Relaxed structures from a DFT study of Hf(OEt)4 adsorbed on bare Cu2O(111)

They can include metastable forms and reference structures, such as a clean host or a free molecule. Learned potentials proposed many of the starting structures, and made any amorphous part.

A slab (C8Cu64H20HfO36), relaxed in r2SCAN+rVV10 with the first 48 atoms held:
129
Lattice="11.9648 0 0 -5.9824 10.3618 0 0 0 33" pbc="T T F"
O 3.5 1.739 5
O 9.482 1.739 5
O 0.509 6.92 5
O 6.491 6.92 5
Cu -1.04 2.603 5.627
Cu 4.942 2.603 5.627
Cu -4.031 7.784 5.627
Cu 1.951 7.784 5.627
Cu 3.378 0.077 5.687
Cu 9.361 0.077 5.687
Cu 2.124 2.662 5.716
Cu 8.107 2.662 5.716
Cu 0.387 5.258 5.687
Cu 6.369 5.258 5.687
Cu -0.867 7.843 5.716
Cu 5.116 7.843 5.716
O 0.505 3.472 6.111
O 6.487 3.472 6.111
O -2.486 8.653 6.111
O 3.496 8.653 6.111
Cu -2.011 4.684 6.224
Cu 3.971 4.684 6.224
Cu -5.002 9.865 6.224
Cu 0.98 9.865 6.224
O -0.15 0.395 7.472
O 5.833 0.395 7.472
O -3.141 5.576 7.472
O 2.841 5.576 7.472
Cu 0.05 3.676 7.914
Cu 6.032 3.676 7.914
Cu -2.941 8.857 7.914
Cu 3.041 8.857 7.914
Cu 1.334 1.229 8.211
Cu 4.325 1.218 8.158
Cu 7.316 1.229 8.211
Cu 10.307 1.218 8.158
Cu -1.658 6.41 8.211
Cu 1.334 6.399 8.158
Cu 4.325 6.41 8.211
Cu 7.316 6.399 8.158
Cu 2.772 3.872 8.253
Cu 8.754 3.872 8.253
Cu -0.219 9.053 8.253
Cu 5.763 9.053 8.253
O 2.842 2.11 8.836
O 8.824 2.11 8.836
O -0.149 7.291 8.836
O 5.833 7.291 8.836
O -0.196 3.745 9.75
O 5.78 3.965 9.734
O 2.659 8.928 9.733
O -3.201 9.02 9.753
Cu -4.76 9.852 10.327
Cu 1.236 9.947 10.349
Cu -0.275 2.012 10.405
Cu 5.793 2.257 10.45
Cu 7.32 4.755 10.408
Cu 4.158 9.76 10.44
Cu -1.717 9.948 10.368
Cu -1.663 4.624 10.459
Cu 1.28 4.596 10.492
Cu 4.261 4.742 10.462
Cu 2.708 7.231 10.481
Cu -3.14 7.304 10.45
Cu 8.736 1.97 10.662
Cu 2.942 2.058 10.668
Cu -0.197 7.063 10.658
Cu 5.829 7.496 10.651
O 11.644 0.277 11.039
O 5.739 0.511 11.012
O -3.122 5.568 11.103
O 2.736 5.513 11.192
Cu 5.866 5.682 12.349
O 8.635 1.836 12.494
O 3.11 1.997 12.508
O -0.251 6.818 12.49
O 5.863 7.585 12.488
Cu 0.697 0.326 12.641
Cu -0.09 9.819 12.568
Cu 10.294 2.59 12.803
Cu 7.269 3.026 12.778
Cu 4.537 3.122 12.768
Cu -0.218 4.999 12.773
Cu 4.142 8.192 12.804
Cu 8.464 0.038 12.884
Cu 1.429 2.654 12.878
Cu 8.519 5.527 12.912
Cu -4.476 8.338 12.934
Cu 3.104 0.224 13.013
Cu 3.267 5.507 12.961
Cu 1.208 7.831 12.973
Cu -1.631 7.939 12.962
O -0.143 3.315 13.429
O 5.937 4.12 13.454
O 2.611 8.748 13.603
O -2.941 8.922 13.702
O 3.883 5.432 14.728
O 8.002 5.462 14.698
H 1.16 5.411 14.877
H 5.414 8.825 15.031
H -1.533 4.362 15.247
Hf 5.954 5.29 15.194
H 6.325 1.744 15.251
H -2.45 6.709 15.362
H 4.59 2.037 15.474
H 2.911 7.082 15.518
C -3.029 5.851 15.725
C 3.042 6.018 15.745
C 1.713 5.306 15.818
H -4.18 8.984 15.826
C 5.514 1.754 15.987
H 1.844 4.238 16.008
O 5.909 7.06 15.956
C 5.705 8.446 16.026
C -2.138 4.689 16.097
H 5.392 0.739 16.371
H 9.224 3.844 16.437
C -5.014 9.163 16.507
H -5.195 10.241 16.549
H 1.101 5.733 16.616
H 8.36 6.197 16.591
O 5.962 4.048 16.65
H 3.569 5.939 16.703
H 4.861 8.646 16.699
H -1.463 4.976 16.907
C 5.82 2.725 17.113
H -4.737 8.819 17.505
H 6.746 2.435 17.622
H 5.016 2.705 17.858

A slab (C8Cu64H20HfO36), relaxed in r2SCAN+rVV10 with the first 48 atoms held:
129
Lattice="11.9648 0 0 -5.9824 10.3618 0 0 0 33" pbc="T T F"
O 3.5 1.739 5
O 9.482 1.739 5
O 0.509 6.92 5
O 6.491 6.92 5
Cu -1.04 2.603 5.627
Cu 4.942 2.603 5.627
Cu -4.031 7.784 5.627
Cu 1.951 7.784 5.627
Cu 3.378 0.077 5.687
Cu 9.361 0.077 5.687
Cu 2.124 2.662 5.716
Cu 8.107 2.662 5.716
Cu 0.387 5.258 5.687
Cu 6.369 5.258 5.687
Cu -0.867 7.843 5.716
Cu 5.116 7.843 5.716
O 0.505 3.472 6.111
O 6.487 3.472 6.111
O -2.486 8.653 6.111
O 3.496 8.653 6.111
Cu -2.011 4.684 6.224
Cu 3.971 4.684 6.224
Cu -5.002 9.865 6.224
Cu 0.98 9.865 6.224
O -0.15 0.395 7.472
O 5.833 0.395 7.472
O -3.141 5.576 7.472
O 2.841 5.576 7.472
Cu 0.05 3.676 7.914
Cu 6.032 3.676 7.914
Cu -2.941 8.857 7.914
Cu 3.041 8.857 7.914
Cu 1.334 1.229 8.211
Cu 4.325 1.218 8.158
Cu 7.316 1.229 8.211
Cu 10.307 1.218 8.158
Cu -1.658 6.41 8.211
Cu 1.334 6.399 8.158
Cu 4.325 6.41 8.211
Cu 7.316 6.399 8.158
Cu 2.772 3.872 8.253
Cu 8.754 3.872 8.253
Cu -0.219 9.053 8.253
Cu 5.763 9.053 8.253
O 2.842 2.11 8.836
O 8.824 2.11 8.836
O -0.149 7.291 8.836
O 5.833 7.291 8.836
O -0.396 3.915 9.697
O 5.743 3.853 9.744
O -3.237 9.04 9.742
O 2.807 8.974 9.734
Cu 2.702 7.215 10.323
Cu -1.68 9.856 10.344
Cu 4.273 9.957 10.325
Cu 5.811 2.108 10.359
Cu -0.319 2.221 10.43
Cu 1.114 4.702 10.419
Cu 4.229 4.673 10.419
Cu 1.343 9.844 10.423
Cu -4.713 9.929 10.422
Cu -1.836 4.798 10.451
Cu 7.205 4.752 10.455
Cu -3.285 7.353 10.512
Cu 8.699 1.976 10.661
Cu 2.608 2.177 10.658
Cu 5.844 7.228 10.708
Cu -0.156 7.402 10.667
O 5.83 0.363 10.971
O -0.234 0.479 11.031
O 2.674 5.493 11.018
O 8.663 5.635 11.195
Cu 4.059 8.251 12.042
O 8.577 1.855 12.497
O 2.394 2.266 12.493
O -0.12 7.554 12.503
Cu 4.974 0.718 12.606
O 5.729 7.243 12.607
Cu -4.628 8.221 12.715
Cu 11.668 0.035 12.811
Cu 7.013 2.767 12.85
Cu 9.96 3.037 12.811
Cu 0.82 3.189 12.755
Cu 5.718 5.361 12.753
Cu -0.373 5.744 12.769
Cu 2.988 5.747 12.806
Cu -1.665 8.509 12.827
Cu 8.897 0.101 12.945
Cu 2.587 0.473 12.888
Cu 4.057 2.971 12.874
Cu 1.563 8.142 12.941
Cu 8.296 5.094 12.972
O -0.642 4.067 13.374
O 5.596 3.686 13.475
O -3.232 9.132 13.452
O 3.133 8.779 13.684
O 3.521 6.123 14.544
H -3.193 6.417 14.461
O 5.617 9.746 14.551
H 7.848 4.81 14.723
Hf 4.699 7.859 14.825
H -0.163 2.033 15.103
H 1.376 4.547 15.071
C 8.38 5.682 15.188
H 1.433 0.097 15.277
H 3.871 4.22 15.265
O 6.31 6.927 15.425
C 0.389 0.005 15.601
C 3.387 5.149 15.59
H -2.731 5.268 15.727
C 1.932 4.931 15.933
C -0.204 1.349 15.957
H 1.332 8.624 15.997
H 2.135 10.195 15.989
C 7.384 6.386 16.111
H 1.466 5.869 16.244
H 10.716 1.237 16.257
H 3.937 5.521 16.462
O 3.96 8.274 16.54
H 6.351 9.695 16.468
H -4.04 7.179 16.647
C 1.802 9.378 16.633
H 1.837 4.207 16.746
H 0.349 1.803 16.782
H 7.026 5.667 16.861
H 1.053 9.766 17.327
C 2.972 8.785 17.395
H 3.428 9.546 18.04
H 2.626 7.975 18.051

A slab (C8Cu64H20HfO36), relaxed in r2SCAN+rVV10 with the first 48 atoms held:
129
Lattice="11.9648 0 0 -5.9824 10.3618 0 0 0 33" pbc="T T F"
O 3.5 1.739 5
O 9.482 1.739 5
O 0.509 6.92 5
O 6.491 6.92 5
Cu -1.04 2.603 5.627
Cu 4.942 2.603 5.627
Cu -4.031 7.784 5.627
Cu 1.951 7.784 5.627
Cu 3.378 0.077 5.687
Cu 9.361 0.077 5.687
Cu 2.124 2.662 5.716
Cu 8.107 2.662 5.716
Cu 0.387 5.258 5.687
Cu 6.369 5.258 5.687
Cu -0.867 7.843 5.716
Cu 5.116 7.843 5.716
O 0.505 3.472 6.111
O 6.487 3.472 6.111
O -2.486 8.653 6.111
O 3.496 8.653 6.111
Cu -2.011 4.684 6.224
Cu 3.971 4.684 6.224
Cu -5.002 9.865 6.224
Cu 0.98 9.865 6.224
O -0.15 0.395 7.472
O 5.833 0.395 7.472
O -3.141 5.576 7.472
O 2.841 5.576 7.472
Cu 0.05 3.676 7.914
Cu 6.032 3.676 7.914
Cu -2.941 8.857 7.914
Cu 3.041 8.857 7.914
Cu 1.334 1.229 8.211
Cu 4.325 1.218 8.158
Cu 7.316 1.229 8.211
Cu 10.307 1.218 8.158
Cu -1.658 6.41 8.211
Cu 1.334 6.399 8.158
Cu 4.325 6.41 8.211
Cu 7.316 6.399 8.158
Cu 2.772 3.872 8.253
Cu 8.754 3.872 8.253
Cu -0.219 9.053 8.253
Cu 5.763 9.053 8.253
O 2.842 2.11 8.836
O 8.824 2.11 8.836
O -0.149 7.291 8.836
O 5.833 7.291 8.836
O -0.272 3.826 9.748
O 2.686 8.958 9.739
O -3.278 9.16 9.724
O 5.84 3.715 9.762
Cu 1.295 4.662 10.31
Cu 7.285 4.74 10.326
Cu 4.358 4.582 10.445
Cu -1.734 4.769 10.382
Cu 2.802 7.223 10.388
Cu -3.258 7.438 10.413
Cu 4.173 9.82 10.439
Cu -4.814 9.954 10.404
Cu 5.804 2.021 10.519
Cu -0.314 2.121 10.476
Cu 1.231 9.801 10.534
Cu -1.75 9.929 10.464
Cu 2.741 2.306 10.645
Cu 8.764 1.903 10.658
Cu 5.755 7.087 10.651
Cu -0.292 7.259 10.663
O 2.845 5.472 10.986
O -3.213 5.696 10.998
O 11.612 0.383 11.129
O 5.744 0.318 11.261
Cu 2.527 0.556 12.457
O 8.776 1.682 12.49
O 2.597 2.424 12.474
O 5.772 6.904 12.48
O -0.491 7.248 12.499
Cu 8.51 4.671 12.568
Cu 1.882 5.579 12.612
Cu 7.175 8.077 12.663
Cu -1.997 8.271 12.678
Cu 2.82 10.229 12.818
Cu 11.835 0.106 12.938
Cu 10.134 2.847 12.934
Cu 4.325 2.968 12.852
Cu 0.998 3.23 12.907
Cu 5.966 5.12 12.907
Cu 4.176 7.751 12.858
Cu 1.179 7.909 12.921
Cu 5.114 0.303 13.006
Cu 7.295 2.64 13.005
Cu -0.518 5.483 13.011
O -3.465 9.218 13.275
O 2.727 8.575 13.539
O 5.861 3.483 13.669
O -0.523 3.822 13.691
O -5.603 10.152 14.709
O 4.416 0.191 14.761
H 7.14 0.324 14.818
H -3.137 6.714 14.932
H 10.05 1.291 15.023
Hf -3.565 9.988 15.227
H 6.361 6.973 15.279
H 3.189 3.275 15.448
H 1.414 3.341 15.502
H 4.668 9.313 15.534
H 5.328 1.835 15.625
C 6.629 0.12 15.768
C 5.259 0.754 15.789
H 6.922 5.383 15.811
C 5.38 10.114 15.764
C 10.655 1.078 15.912
C -3.55 6.937 15.933
H 0.586 9.398 15.887
H -0.594 1.892 16.039
C 6.982 6.455 16.017
C 2.323 3.379 16.11
O -3.467 8.326 16.183
H 7.248 0.529 16.57
O 2.283 1.006 16.567
H 2.372 4.363 16.582
H -2.92 6.418 16.663
H 5.899 9.852 16.693
H 4.775 0.582 16.756
H 9.986 1.055 16.774
H 6.57 6.648 17.01
C 2.316 2.278 17.153
H 1.446 2.386 17.813
H 3.211 2.352 17.786

A slab (C8Cu64H20HfO36), relaxed in r2SCAN+rVV10 with the first 48 atoms held:
129
Lattice="11.9648 0 0 -5.9824 10.3618 0 0 0 33" pbc="T T F"
O 3.5 1.739 5
O 9.482 1.739 5
O 0.509 6.92 5
O 6.491 6.92 5
Cu -1.04 2.603 5.627
Cu 4.942 2.603 5.627
Cu -4.031 7.784 5.627
Cu 1.951 7.784 5.627
Cu 3.378 0.077 5.687
Cu 9.361 0.077 5.687
Cu 2.124 2.662 5.716
Cu 8.107 2.662 5.716
Cu 0.387 5.258 5.687
Cu 6.369 5.258 5.687
Cu -0.867 7.843 5.716
Cu 5.116 7.843 5.716
O 0.505 3.472 6.111
O 6.487 3.472 6.111
O -2.486 8.653 6.111
O 3.496 8.653 6.111
Cu -2.011 4.684 6.224
Cu 3.971 4.684 6.224
Cu -5.002 9.865 6.224
Cu 0.98 9.865 6.224
O -0.15 0.395 7.472
O 5.833 0.395 7.472
O -3.141 5.576 7.472
O 2.841 5.576 7.472
Cu 0.05 3.676 7.914
Cu 6.032 3.676 7.914
Cu -2.941 8.857 7.914
Cu 3.041 8.857 7.914
Cu 1.334 1.229 8.211
Cu 4.325 1.218 8.158
Cu 7.316 1.229 8.211
Cu 10.307 1.218 8.158
Cu -1.658 6.41 8.211
Cu 1.334 6.399 8.158
Cu 4.325 6.41 8.211
Cu 7.316 6.399 8.158
Cu 2.772 3.872 8.253
Cu 8.754 3.872 8.253
Cu -0.219 9.053 8.253
Cu 5.763 9.053 8.253
O 2.842 2.11 8.836
O 8.824 2.11 8.836
O -0.149 7.291 8.836
O 5.833 7.291 8.836
O 5.705 3.962 9.725
O -3.258 9.017 9.746
O 2.648 9.029 9.721
O -0.173 3.717 9.757
Cu 7.292 4.708 10.333
Cu -1.745 9.951 10.305
Cu -0.239 1.993 10.441
Cu -1.644 4.602 10.44
Cu -3.178 7.271 10.361
Cu 1.207 9.984 10.394
Cu 5.708 2.26 10.458
Cu 1.271 4.656 10.452
Cu 4.214 4.783 10.463
Cu 2.657 7.331 10.471
Cu -4.765 9.824 10.461
Cu 4.139 9.854 10.465
Cu 2.949 1.981 10.654
Cu 8.673 2.17 10.662
Cu -0.343 7.158 10.655
Cu 5.601 7.385 10.656
O 5.7 0.512 11.034
O -3.129 5.527 10.989
O 11.661 0.276 11.151
O 2.702 5.608 11.163
Cu 1.322 2.807 12.373
O 2.974 1.88 12.49
O 8.542 2.295 12.494
O -0.552 7.022 12.487
O 5.348 7.555 12.479
Cu 7.87 5.922 12.557
Cu -0.758 9.947 12.619
Cu 3.711 8.363 12.747
Cu 8.359 0.481 12.799
Cu 10.253 2.903 12.769
Cu 4.353 3.079 12.798
Cu -0.294 5.234 12.772
Cu 2.794 0.09 12.922
Cu 7.09 3.378 12.87
Cu 2.447 5.17 12.937
Cu 0.864 8.139 12.87
Cu -0.065 0.589 12.951
Cu 5.5 5.792 12.965
Cu -2.068 7.93 13.012
Cu 7.009 8.191 12.969
O -0.1 3.521 13.429
O 2.231 9.157 13.421
O 5.61 4.121 13.593
O -3.452 8.841 13.717
O 0.183 1.095 14.735
O 2.114 4.669 14.711
H 4.928 9.011 14.804
H 4.123 0.83 15.078
H 2.479 7.354 15.137
Hf 0.884 3.027 15.226
H 9.374 2.5 15.315
H -1.805 4.883 15.36
H 3.953 5.333 15.389
H 4.781 2.435 15.468
H -4.819 9.846 15.591
C 2.91 5.316 15.729
C 5.008 9.564 15.747
C 0.256 0.076 15.757
C 4.474 1.476 15.893
H 4.096 10.152 15.865
H 8.168 3.57 16.042
C 2.39 6.704 16.013
C 9.169 3.15 16.172
H 5.349 1.002 16.346
C -1.762 4.254 16.264
H 1.339 6.663 16.308
O 2.248 2.293 16.371
O -0.457 3.725 16.413
H 2.869 4.694 16.629
H 5.065 8.832 16.556
H 0.351 0.583 16.723
H 2.959 7.16 16.827
C 3.373 1.667 16.919
H 9.18 2.537 17.076
H -1.967 4.902 17.122
H 3.072 0.696 17.335
H 3.742 2.275 17.756

The free adsorbate (C8H20HfO4), relaxed in r2SCAN+rVV10:
33
C8H20HfO4
Hf -0.117 0.45 0.034
C 1.311 3.751 1.448
C -0.023 3.166 1.871
O -0.294 1.972 1.197
H 1.509 4.686 1.976
H 2.12 3.051 1.668
H 1.315 3.951 0.375
H -0.025 2.975 2.952
H -0.829 3.882 1.668
C -0.942 -3.3 1.045
C 0.062 -2.383 1.716
O 0.106 -1.133 1.091
H -0.675 -3.456 -0.002
H -1.941 -2.863 1.081
H -0.97 -4.271 1.544
H 1.063 -2.831 1.685
H -0.199 -2.245 2.772
C -3.56 -1.124 -1.522
C -2.819 0.154 -1.862
O -1.668 0.292 -1.082
H -2.921 -1.992 -1.692
H -3.864 -1.121 -0.474
H -4.455 -1.226 -2.141
H -3.471 1.021 -1.7
H -2.536 0.154 -2.922
C 3.326 -0.829 -1.067
C 2.692 0.424 -1.641
O 1.44 0.67 -1.068
H 3.458 -0.73 0.012
H 2.69 -1.697 -1.253
H 4.302 -1.012 -1.521
H 3.341 1.29 -1.463
H 2.575 0.324 -2.727

A slab (C8Cu64H20HfO36), relaxed in r2SCAN+rVV10 with the first 48 atoms held:
129
Lattice="11.9648 0 0 -5.9824 10.3618 0 0 0 33" pbc="T T F"
O 3.5 1.739 5
O 9.482 1.739 5
O 0.509 6.92 5
O 6.491 6.92 5
Cu -1.04 2.603 5.627
Cu 4.942 2.603 5.627
Cu -4.031 7.784 5.627
Cu 1.951 7.784 5.627
Cu 3.378 0.077 5.687
Cu 9.361 0.077 5.687
Cu 2.124 2.662 5.716
Cu 8.107 2.662 5.716
Cu 0.387 5.258 5.687
Cu 6.369 5.258 5.687
Cu -0.867 7.843 5.716
Cu 5.116 7.843 5.716
O 0.505 3.472 6.111
O 6.487 3.472 6.111
O -2.486 8.653 6.111
O 3.496 8.653 6.111
Cu -2.011 4.684 6.224
Cu 3.971 4.684 6.224
Cu -5.002 9.865 6.224
Cu 0.98 9.865 6.224
O -0.15 0.395 7.472
O 5.833 0.395 7.472
O -3.141 5.576 7.472
O 2.841 5.576 7.472
Cu 0.05 3.676 7.914
Cu 6.032 3.676 7.914
Cu -2.941 8.857 7.914
Cu 3.041 8.857 7.914
Cu 1.334 1.229 8.211
Cu 4.325 1.218 8.158
Cu 7.316 1.229 8.211
Cu 10.307 1.218 8.158
Cu -1.658 6.41 8.211
Cu 1.334 6.399 8.158
Cu 4.325 6.41 8.211
Cu 7.316 6.399 8.158
Cu 2.772 3.872 8.253
Cu 8.754 3.872 8.253
Cu -0.219 9.053 8.253
Cu 5.763 9.053 8.253
O 2.842 2.11 8.836
O 8.824 2.11 8.836
O -0.149 7.291 8.836
O 5.833 7.291 8.836
O -0.337 3.734 9.734
O 5.787 3.981 9.735
O -3.135 9.008 9.754
O 2.771 8.993 9.755
Cu 1.28 9.95 10.317
Cu -0.243 2.011 10.418
Cu 5.81 2.269 10.445
Cu 1.157 4.588 10.422
Cu 4.201 4.716 10.352
Cu 2.713 7.25 10.38
Cu 4.286 9.81 10.448
Cu -1.675 9.965 10.385
Cu -1.76 4.668 10.477
Cu 7.288 4.781 10.484
Cu -3.12 7.317 10.528
Cu -4.617 9.862 10.465
Cu 8.6 1.953 10.639
Cu 2.912 2.184 10.664
Cu -0.103 7.169 10.664
Cu 5.961 7.39 10.664
O 5.792 0.518 11.011
O 2.64 5.506 11.005
O 11.784 0.291 11.117
O -3.181 5.599 11.234
Cu 10.162 2.756 12.417
O 8.509 1.841 12.472
O 2.987 2.31 12.497
O 0.011 7.022 12.502
O 6.103 7.545 12.499
Cu 3.6 5.878 12.587
Cu 0.232 9.939 12.604
Cu -0.206 5.217 12.735
Cu 3.137 0.495 12.807
Cu 1.274 2.906 12.753
Cu 7.15 3.05 12.809
Cu -4.266 8.422 12.777
Cu 8.664 0.055 12.918
Cu -0.334 0.583 12.927
Cu 4.437 3.381 12.902
Cu -1.403 8.143 12.876
Cu -2.9 5.091 12.992
Cu 5.976 5.777 12.987
Cu 1.538 7.921 13.016
Cu 4.44 8.165 12.976
O -0.354 3.497 13.396
O -2.758 9.171 13.439
O 5.923 4.106 13.629
O 2.935 8.809 13.722
O -0.562 1.049 14.722
O -2.528 4.565 14.763
H -3.929 6.911 14.79
H 1.833 4.262 15.185
H 7.174 1.831 15.256
Hf -1.2 2.989 15.257
H 0.273 6.229 15.262
H 5.213 9.432 15.283
H -4.295 9.96 15.257
H 8.006 0.278 15.506
H 7.536 4.595 15.582
C 11.575 0.007 15.708
C -3.532 6.552 15.748
C 8.516 5.046 15.77
H 1.876 6.642 15.889
H -2.551 7.01 15.892
C 7.465 1.088 16.006
C 1.339 4.563 16.124
C 0.985 6.035 16.072
C -4.919 10.25 16.106
O 0.188 3.769 16.333
H 6.554 0.672 16.443
H 1.429 0.84 16.5
O 9.502 2.278 16.528
H 7.762 6.902 16.536
H 10.948 0.258 16.568
H 8.874 4.7 16.744
H 2.044 4.365 16.938
H -4.806 9.492 16.886
H 0.528 6.356 17.01
C 8.335 1.727 17.073
H 7.777 2.519 17.59
H 8.614 0.983 17.83

A slab (C8Cu64H20HfO36), relaxed in r2SCAN+rVV10 with the first 48 atoms held:
129
Lattice="11.9648 0 0 -5.9824 10.3618 0 0 0 33" pbc="T T F"
O 3.5 1.739 5
O 9.482 1.739 5
O 0.509 6.92 5
O 6.491 6.92 5
Cu -1.04 2.603 5.627
Cu 4.942 2.603 5.627
Cu -4.031 7.784 5.627
Cu 1.951 7.784 5.627
Cu 3.378 0.077 5.687
Cu 9.361 0.077 5.687
Cu 2.124 2.662 5.716
Cu 8.107 2.662 5.716
Cu 0.387 5.258 5.687
Cu 6.369 5.258 5.687
Cu -0.867 7.843 5.716
Cu 5.116 7.843 5.716
O 0.505 3.472 6.111
O 6.487 3.472 6.111
O -2.486 8.653 6.111
O 3.496 8.653 6.111
Cu -2.011 4.684 6.224
Cu 3.971 4.684 6.224
Cu -5.002 9.865 6.224
Cu 0.98 9.865 6.224
O -0.15 0.395 7.472
O 5.833 0.395 7.472
O -3.141 5.576 7.472
O 2.841 5.576 7.472
Cu 0.05 3.676 7.914
Cu 6.032 3.676 7.914
Cu -2.941 8.857 7.914
Cu 3.041 8.857 7.914
Cu 1.334 1.229 8.211
Cu 4.325 1.218 8.158
Cu 7.316 1.229 8.211
Cu 10.307 1.218 8.158
Cu -1.658 6.41 8.211
Cu 1.334 6.399 8.158
Cu 4.325 6.41 8.211
Cu 7.316 6.399 8.158
Cu 2.772 3.872 8.253
Cu 8.754 3.872 8.253
Cu -0.219 9.053 8.253
Cu 5.763 9.053 8.253
O 2.842 2.11 8.836
O 8.824 2.11 8.836
O -0.149 7.291 8.836
O 5.833 7.291 8.836
O -0.338 3.743 9.732
O -3.171 9.164 9.736
O 5.778 3.805 9.759
O 2.78 8.949 9.751
Cu 4.23 4.651 10.337
Cu 1.16 4.591 10.425
Cu 7.265 4.75 10.353
Cu -1.749 4.759 10.368
Cu 2.726 7.209 10.391
Cu -3.16 7.436 10.411
Cu -1.636 9.955 10.432
Cu -0.286 2.051 10.493
Cu 5.83 2.098 10.483
Cu 1.322 9.813 10.509
Cu 4.265 9.798 10.475
Cu -4.706 9.928 10.451
Cu 2.778 2.31 10.645
Cu 8.745 1.877 10.654
Cu -0.135 7.168 10.665
Cu 5.929 7.183 10.66
O 2.681 5.462 10.998
O -3.228 5.695 10.995
O 11.712 0.329 11.191
O 5.851 0.383 11.197
Cu 2.805 0.556 12.456
O 8.658 1.624 12.482
O 2.746 2.424 12.478
O -0.151 7.056 12.502
O 6.127 7.071 12.491
Cu 8.739 4.644 12.565
Cu 3.627 5.555 12.639
Cu -4.389 8.193 12.637
Cu -1.577 8.196 12.686
Cu 1.032 3.018 12.811
Cu 2.887 10.184 12.824
Cu 10.089 2.681 12.938
Cu 4.387 3.145 12.938
Cu -0.452 5.27 12.854
Cu 1.511 7.78 12.876
Cu 4.508 7.813 12.949
Cu 0.19 0.08 12.967
Cu 5.411 0.401 12.99
Cu 7.263 2.721 12.984
Cu 6.049 5.305 13.01
O -2.989 9.231 13.278
O -0.495 3.617 13.581
O 2.996 8.541 13.569
O 5.928 3.664 13.743
H -3.438 6.433 14.433
O -5.198 10.066 14.707
O 4.793 0.292 14.766
H 7.513 0.498 14.854
H 10.396 1.091 15.02
Hf -3.146 9.998 15.229
H 1.663 3.291 15.373
H 3.437 3.36 15.44
H -2.819 5.108 15.441
C -3.264 6.108 15.47
H 5.651 1.97 15.618
H -1.369 7.116 15.645
H 5.127 9.149 15.56
C 6.995 0.29 15.798
C 5.61 0.89 15.795
C 5.799 9.988 15.773
C 11.007 0.914 15.913
H 0.978 9.568 15.925
H -0.286 1.765 16.036
C 2.523 3.406 16.041
H 7.732 6.05 15.97
C -2.335 7.081 16.169
O -2.887 8.38 16.224
O 2.61 1.04 16.533
H 2.468 4.396 16.499
H 7.591 0.722 16.606
H -5.626 9.764 16.702
H 5.118 0.718 16.758
H 10.336 0.86 16.773
C 2.53 2.319 17.099
H -2.142 6.747 17.194
H 1.62 2.379 17.71
H 3.382 2.459 17.778

A slab (C8Cu64H20HfO36), relaxed in r2SCAN+rVV10 with the first 48 atoms held:
129
Lattice="11.9648 0 0 -5.9824 10.3618 0 0 0 33" pbc="T T F"
O 3.5 1.739 5
O 9.482 1.739 5
O 0.509 6.92 5
O 6.491 6.92 5
Cu -1.04 2.603 5.627
Cu 4.942 2.603 5.627
Cu -4.031 7.784 5.627
Cu 1.951 7.784 5.627
Cu 3.378 0.077 5.687
Cu 9.361 0.077 5.687
Cu 2.124 2.662 5.716
Cu 8.107 2.662 5.716
Cu 0.387 5.258 5.687
Cu 6.369 5.258 5.687
Cu -0.867 7.843 5.716
Cu 5.116 7.843 5.716
O 0.505 3.472 6.111
O 6.487 3.472 6.111
O -2.486 8.653 6.111
O 3.496 8.653 6.111
Cu -2.011 4.684 6.224
Cu 3.971 4.684 6.224
Cu -5.002 9.865 6.224
Cu 0.98 9.865 6.224
O -0.15 0.395 7.472
O 5.833 0.395 7.472
O -3.141 5.576 7.472
O 2.841 5.576 7.472
Cu 0.05 3.676 7.914
Cu 6.032 3.676 7.914
Cu -2.941 8.857 7.914
Cu 3.041 8.857 7.914
Cu 1.334 1.229 8.211
Cu 4.325 1.218 8.158
Cu 7.316 1.229 8.211
Cu 10.307 1.218 8.158
Cu -1.658 6.41 8.211
Cu 1.334 6.399 8.158
Cu 4.325 6.41 8.211
Cu 7.316 6.399 8.158
Cu 2.772 3.872 8.253
Cu 8.754 3.872 8.253
Cu -0.219 9.053 8.253
Cu 5.763 9.053 8.253
O 2.842 2.11 8.836
O 8.824 2.11 8.836
O -0.149 7.291 8.836
O 5.833 7.291 8.836
O -0.204 3.814 9.741
O 5.683 3.912 9.718
O -3.163 9.028 9.74
O 2.687 8.955 9.732
Cu -3.142 7.255 10.313
Cu -4.698 9.905 10.304
Cu -1.662 9.956 10.329
Cu -0.217 2.099 10.432
Cu 5.723 2.205 10.447
Cu 7.215 4.704 10.407
Cu 4.184 9.821 10.411
Cu 1.254 9.913 10.413
Cu -1.685 4.647 10.469
Cu 1.25 4.669 10.497
Cu 4.214 4.759 10.466
Cu 2.736 7.253 10.465
Cu 2.812 1.954 10.659
Cu 8.759 2.093 10.665
Cu -0.306 7.146 10.659
Cu 5.712 7.321 10.709
O 11.71 0.331 10.975
O 8.761 5.54 11.027
O 5.778 0.474 11.079
O 2.706 5.551 11.207
Cu -4.436 8.28 12.075
O 2.83 1.747 12.488
O 8.684 2.08 12.498
O -0.473 7.054 12.5
O 5.75 7.444 12.623
Cu 8.562 0.25 12.732
Cu 7.131 3.052 12.719
Cu 5.626 5.566 12.703
Cu 4.028 8.192 12.726
Cu -0.692 9.933 12.668
Cu 11.799 0.078 12.791
Cu 1.284 2.678 12.843
Cu -1.626 2.846 12.779
Cu 4.282 2.83 12.77
Cu -0.251 5.261 12.846
Cu 8.34 5.72 12.808
Cu 1.009 8.077 12.851
Cu 2.782 0.002 13.041
Cu 2.975 5.732 13.044
Cu -1.974 7.914 13.107
O 5.633 3.865 13.33
O 2.495 8.924 13.378
O -0.129 3.582 13.477
O -3.505 8.694 13.758
O 7.797 6.123 14.542
O 5.961 9.893 14.557
H 3.629 4.969 14.659
H 2.576 6.535 14.656
Hf 6.706 7.931 14.797
H 9.666 1.07 14.913
H -2.362 4.133 14.952
H 7.111 4.303 15.239
C 3.087 5.738 15.254
H 0.098 1.408 15.411
O 5.092 7.084 15.486
C 11.604 0.436 15.625
C 7.776 5.111 15.564
C 10.108 0.571 15.782
C 9.171 4.604 15.842
H 2.299 5.216 15.8
H 2.935 0.171 15.902
H 3.656 9.952 15.882
H -2.136 5.422 16.145
C 4.091 6.428 16.181
H -2.374 8.146 16.218
H 0.09 0.035 16.538
H 7.349 5.567 16.465
O -4.408 8.294 16.495
H 9.151 3.858 16.64
H 9.878 1.169 16.667
H 4.528 5.668 16.843
H 3.547 7.141 16.814
C -3.097 8.622 16.897
C -2.878 10.123 16.901
H -1.854 10.359 17.199
H 2.42 0.25 17.596
H -2.927 8.211 17.899
